Relaxed structures: Cmcm FeAl6(111) on P213 OsSi(110)

2 cells of FeAl6(111) on 3 of OsSi(110), with [1-10] along [001]; the film is strained by +3.4% and −4.5% in the plane and +1.4% along its normal. The learned potential PET-MAD placed the film on the substrate, for up to three pairs of terminations. DFT then relaxed up to 6 Å on each side of the interface, with the rest of the substrate held and the rest of the film rigid, and the same atoms of each slab alone.

The interface (72 Al, 12 Fe, 84 Os and 84 Si atoms), relaxed in r2SCAN+rVV10:
252
Lattice="4.7442 0 0 0 20.1278 0 0 0 50.4" pbc="T T F"
Si 2.862 3.384 7.524
Si 2.862 10.093 7.524
Si 2.862 16.802 7.524
Os 0.561 2.669 8.086
Os 0.561 9.379 8.086
Os 0.561 16.088 8.086
Si 1.909 0.673 8.151
Si 1.909 7.383 8.151
Si 1.909 14.092 8.151
Os 4.227 0.17 8.859
Os 1.896 5.117 8.899
Os 4.227 6.879 8.859
Os 1.896 11.826 8.899
Os 4.227 13.588 8.859
Os 1.896 18.535 8.899
Si 4.352 4.556 9.483
Si 4.352 11.265 9.483
Si 4.352 17.974 9.483
Os 2.951 2.534 9.762
Os 2.951 9.243 9.762
Os 2.951 15.953 9.762
Si 0.427 1.802 10.301
Si 0.427 8.512 10.301
Si 0.427 15.221 10.301
Si 2.807 6.692 10.766
Si 2.807 13.401 10.766
Si 2.807 20.111 10.766
Si 1.981 3.993 11.381
Os 0.571 5.882 11.364
Si 1.981 10.702 11.381
Os 0.571 12.591 11.364
Si 1.981 17.411 11.381
Os 0.571 19.3 11.364
Os 1.798 1.683 12.222
Os 4.165 3.368 12.21
Os 1.798 8.392 12.222
Os 4.165 10.077 12.21
Os 1.798 15.101 12.222
Os 4.165 16.787 12.21
Si 4.335 1.099 13.032
Os 2.966 5.872 13.032
Si 4.335 7.808 13.032
Os 2.966 12.581 13.032
Si 4.335 14.518 13.032
Os 2.966 19.29 13.032
Si 0.409 5.032 13.61
Si 0.409 11.741 13.61
Si 0.409 18.451 13.61
Si 2.781 3.355 14.131
Si 2.781 10.064 14.131
Si 2.781 16.773 14.131
Si 1.963 0.578 14.709
Os 0.594 2.515 14.709
Si 1.963 7.287 14.709
Os 0.594 9.224 14.709
Si 1.963 13.997 14.709
Os 0.594 15.933 14.709
Os 4.15 0 15.549
Os 1.778 5.032 15.547
Os 4.15 6.709 15.549
Os 1.778 11.741 15.547
Os 4.15 13.418 15.549
Os 1.778 18.451 15.547
Os 2.966 2.517 16.386
Si 4.335 4.454 16.386
Os 2.966 9.226 16.386
Si 4.335 11.163 16.386
Os 2.966 15.936 16.386
Si 4.335 17.872 16.386
Si 0.409 1.677 16.965
Si 0.409 8.387 16.965
Si 0.409 15.096 16.965
Si 2.781 0 17.486
Si 2.781 6.709 17.486
Si 2.781 13.418 17.486
Si 1.963 3.933 18.064
Os 0.594 5.869 18.064
Si 1.963 10.642 18.064
Os 0.594 12.579 18.064
Si 1.963 17.351 18.064
Os 0.594 19.288 18.064
Os 1.778 1.677 18.901
Os 4.15 3.355 18.904
Os 1.778 8.387 18.901
Os 4.15 10.064 18.904
Os 1.778 15.096 18.901
Os 4.15 16.773 18.904
Si 4.335 1.099 19.741
Os 2.966 5.872 19.741
Si 4.335 7.808 19.741
Os 2.966 12.581 19.741
Si 4.335 14.518 19.741
Os 2.966 19.29 19.741
Si 0.409 5.032 20.319
Si 0.409 11.741 20.319
Si 0.409 18.451 20.319
Si 2.781 3.355 20.84
Si 2.781 10.064 20.84
Si 2.781 16.773 20.84
Si 1.963 0.578 21.418
Os 0.594 2.515 21.418
Si 1.963 7.287 21.418
Os 0.594 9.224 21.418
Si 1.963 13.997 21.418
Os 0.594 15.933 21.418
Os 4.15 0 22.258
Os 1.778 5.032 22.256
Os 4.15 6.709 22.258
Os 1.778 11.741 22.256
Os 4.15 13.418 22.258
Os 1.778 18.451 22.256
Os 2.966 2.517 23.096
Si 4.335 4.454 23.096
Os 2.966 9.226 23.096
Si 4.335 11.163 23.096
Os 2.966 15.936 23.096
Si 4.335 17.872 23.096
Si 0.409 1.677 23.674
Si 0.409 8.387 23.674
Si 0.409 15.096 23.674
Si 2.781 0 24.195
Si 2.781 6.709 24.195
Si 2.781 13.418 24.195
Si 1.963 3.933 24.773
Os 0.594 5.869 24.773
Si 1.963 10.642 24.773
Os 0.594 12.579 24.773
Si 1.963 17.351 24.773
Os 0.594 19.288 24.773
Os 1.772 1.679 25.605
Os 4.139 3.361 25.614
Os 1.79 8.38 25.598
Os 4.169 10.06 25.601
Os 1.786 15.092 25.613
Os 4.165 16.768 25.631
Si 4.324 1.082 26.425
Os 2.961 12.557 26.398
Os 2.937 19.272 26.408
Os 2.963 5.871 26.45
Si 4.347 7.804 26.451
Si 4.356 14.496 26.467
Si 0.422 5.057 27.043
Si 0.433 11.763 27.05
Si 0.433 18.473 27.052
Si 2.775 3.351 27.565
Si 2.867 10.066 27.579
Si 2.855 16.699 27.6
Si 1.947 0.539 28.128
Os 0.569 2.545 28.091
Os 0.657 9.259 28.084
Si 1.968 13.952 28.128
Os 0.637 15.951 28.15
Si 1.947 7.258 28.156
Os 4.207 13.457 28.848
Os 4.231 20.085 28.828
Os 1.754 5.005 29.009
Os 4.125 6.786 29.019
Os 1.84 11.712 28.978
Os 1.903 18.376 29.006
Si 4.205 4.454 29.639
Si 4.356 17.822 29.69
Os 2.819 2.378 29.866
Os 3.037 9.284 29.912
Os 3.016 15.817 29.949
Si 4.368 11.36 29.951
Si 0.391 1.6 30.28
Si 0.656 8.434 30.266
Si 0.602 14.914 30.408
Al 2.633 0.039 30.823
Al 2.846 13.223 30.995
Al 2.596 7.068 31.226
Al 0.208 6.059 31.482
Al 1.608 10.821 31.491
Al 2.135 17.612 31.632
Al 0.229 19.336 31.66
Al 3.945 3.617 31.965
Al 4.42 16.566 32.081
Al 1.665 2.395 32.219
Fe 3.892 11.148 32.202
Fe 4.039 1.304 32.292
Al 4.329 8.803 32.338
Al 0.441 13.194 32.53
Al 2.108 15.25 32.766
Al 2.104 5.129 33.08
Al 3.018 19.53 33.623
Fe 3.394 7.136 33.802
Al 2.91 12.639 33.942
Al 2.78 9.688 33.974
Fe 3.188 17.131 33.993
Al 0.697 0.795 34.065
Al 0.497 10.981 34.059
Al 3.213 2.35 34.299
Al 1.02 7.512 34.293
Al 0.856 17.71 34.258
Al 4.509 4.986 34.357
Al 4.402 15.034 34.401
Al 2.367 5.632 35.704
Al 2.244 15.646 35.666
Al 1.087 3.035 35.789
Al 0.995 13.078 35.783
Al 3.759 8.157 36.09
Al 3.764 18.2 36.134
Al 1.563 19.852 36.12
Al 1.401 9.826 36.189
Al 3.824 11.044 36.342
Fe 3.421 3.47 36.375
Fe 3.336 13.499 36.356
Al 4.001 0.966 36.474
Al 4.727 5.353 37.066
Al 4.727 15.416 37.066
Al 1.41 7.542 37.427
Al 1.41 17.605 37.427
Al 2.217 1.841 38.098
Fe 2.765 9.434 38.096
Al 2.217 11.905 38.098
Fe 2.765 19.498 38.096
Al 4.62 3.062 38.312
Al 4.62 13.126 38.312
Al 2.365 4.721 38.355
Al 2.365 14.784 38.355
Al 0.357 9.866 38.711
Al 0.357 19.93 38.711
Al 3.848 7.271 38.785
Al 3.848 17.335 38.785
Al 1.717 7.896 40.07
Al 1.717 17.96 40.07
Al 0.499 5.22 40.175
Al 0.499 15.284 40.175
Al 3.035 0.369 40.336
Al 3.035 10.433 40.336
Al 0.745 2.007 40.414
Al 0.745 12.071 40.414
Fe 2.872 5.743 40.543
Fe 2.872 15.807 40.543
Al 3.115 3.28 40.648
Al 3.115 13.344 40.648
Al 4.088 7.559 41.578
Al 4.088 17.622 41.578
Al 0.658 9.782 41.753
Al 0.658 19.846 41.753
Fe 2.068 1.604 42.263
Fe 2.068 11.668 42.263
Al 1.714 6.718 42.587
Al 1.714 16.782 42.587
Al 4.04 5.165 42.701
Al 4.04 15.229 42.701
Al 1.695 3.925 42.806
Al 1.695 13.989 42.806
Al 4.392 2.012 42.887
Al 4.392 12.076 42.887
Al 2.941 9.535 42.966
Al 2.941 19.599 42.966

The strained slab of Cmcm FeAl6(111) alone (72 Al and 12 Fe atoms), relaxed in r2SCAN+rVV10:
84
Lattice="4.7442 0 0 0 20.1278 0 0 0 25.6" pbc="T T F"
Al 3.15 3.282 7.028
Al 3.149 13.345 7.028
Al 1.736 0.814 7.145
Al 1.735 10.877 7.146
Al 2.148 7.635 7.298
Al 4.537 8.87 7.323
Al 2.148 17.7 7.298
Al 4.537 18.936 7.319
Al 4.454 6.079 7.43
Al 4.454 16.146 7.43
Fe 4.064 1.15 7.777
Fe 4.063 11.213 7.777
Al 0.693 3.091 8.246
Al 0.692 13.154 8.247
Al 2.091 5.258 8.466
Al 2.092 15.322 8.464
Al 3.003 9.546 9.374
Al 3.004 19.61 9.373
Fe 3.311 7.087 9.498
Fe 3.311 17.151 9.498
Al 0.638 0.782 9.634
Al 0.637 10.846 9.634
Al 3.103 2.401 9.696
Al 3.103 12.464 9.697
Al 0.932 7.596 9.802
Al 0.932 17.66 9.801
Al 4.449 4.956 9.965
Al 4.448 15.02 9.965
Al 2.307 5.594 11.249
Al 2.307 15.658 11.249
Al 1.041 3.005 11.33
Al 1.04 13.068 11.33
Al 3.791 8.127 11.682
Al 1.523 9.773 11.71
Al 3.791 18.19 11.682
Al 1.523 19.836 11.71
Fe 3.378 3.422 11.936
Fe 3.377 13.486 11.936
Al 3.94 0.957 11.959
Al 3.94 11.021 11.96
Al 0.004 5.33 12.624
Al 0.004 15.394 12.624
Al 1.432 7.519 12.985
Al 1.432 17.583 12.985
Al 2.238 1.818 13.655
Fe 2.786 9.412 13.654
Al 2.238 11.882 13.655
Fe 2.786 19.476 13.654
Al 4.641 3.039 13.87
Al 2.386 4.698 13.913
Al 4.641 13.103 13.87
Al 2.386 14.762 13.913
Al 3.87 7.249 14.343
Al 0.378 9.843 14.269
Al 3.87 17.312 14.343
Al 0.378 19.907 14.269
Al 1.738 7.874 15.628
Al 1.738 17.938 15.628
Al 0.521 5.198 15.732
Al 0.521 15.262 15.732
Al 3.057 0.346 15.894
Al 3.057 10.41 15.894
Al 0.766 1.985 15.972
Al 0.766 12.049 15.972
Fe 2.893 5.72 16.101
Fe 2.893 15.784 16.101
Al 3.136 3.258 16.206
Al 3.136 13.322 16.206
Al 4.109 7.536 17.136
Al 4.109 17.6 17.136
Al 0.679 9.76 17.311
Al 0.679 19.824 17.311
Fe 2.089 1.582 17.821
Fe 2.089 11.646 17.821
Al 1.735 6.696 18.145
Al 1.735 16.76 18.145
Al 4.062 5.143 18.258
Al 4.062 15.207 18.258
Al 4.413 1.989 18.445
Al 1.716 3.903 18.364
Al 4.413 12.053 18.445
Al 1.716 13.967 18.364
Al 2.962 9.512 18.524
Al 2.962 19.576 18.524
